Relaxed crystal structures

RuTe2 (Pa-3), relaxed in PBE:
{"group": "Pa-3", "cell": {"a": 6.465}, "sites": [["Ru", "4a", 0, 0, 0], ["Te", "8c", 0.3724, 0.3724, 0.3724]]}

RuSe2 (Pa-3), relaxed in PBE:
{"group": "Pa-3", "cell": {"a": 5.998}, "sites": [["Ru", "4a", 0, 0, 0], ["Se", "8c", 0.3791, 0.3791, 0.3791]]}

OsSe2 (Pa-3), relaxed in PBE:
{"group": "Pa-3", "cell": {"a": 6.009}, "sites": [["Os", "4a", 0, 0, 0], ["Se", "8c", 0.3775, 0.3775, 0.3775]]}

SrC2 (Pa-3), relaxed in PBE:
{"group": "Pa-3", "cell": {"a": 6.188}, "sites": [["Sr", "4a", 0, 0, 0], ["C", "8c", 0.4413, 0.4413, 0.4413]]}

SrC2 (I4/mmm), relaxed in PBE:
{"group": "I4/mmm", "cell": {"a": 4.123, "c": 6.805}, "sites": [["Sr", "2a", 0, 0, 0], ["C", "4e", 0, 0, 0.4073]]}

IrAs2 (Pa-3), relaxed in PBE:
{"group": "Pa-3", "cell": {"a": 6.009}, "sites": [["Ir", "4a", 0, 0, 0], ["As", "8c", 0.381, 0.381, 0.381]]}

TiS2 (Pa-3), relaxed in PBE:
{"group": "Pa-3", "cell": {"a": 6.009}, "sites": [["Ti", "4a", 0, 0, 0], ["S", "8c", 0.3559, 0.3559, 0.3559]]}

SrN2 (Pa-3), relaxed in PBE:
{"group": "Pa-3", "cell": {"a": 5.936}, "sites": [["Sr", "4a", 0, 0, 0], ["N", "8c", 0.4381, 0.4381, 0.4381]]}
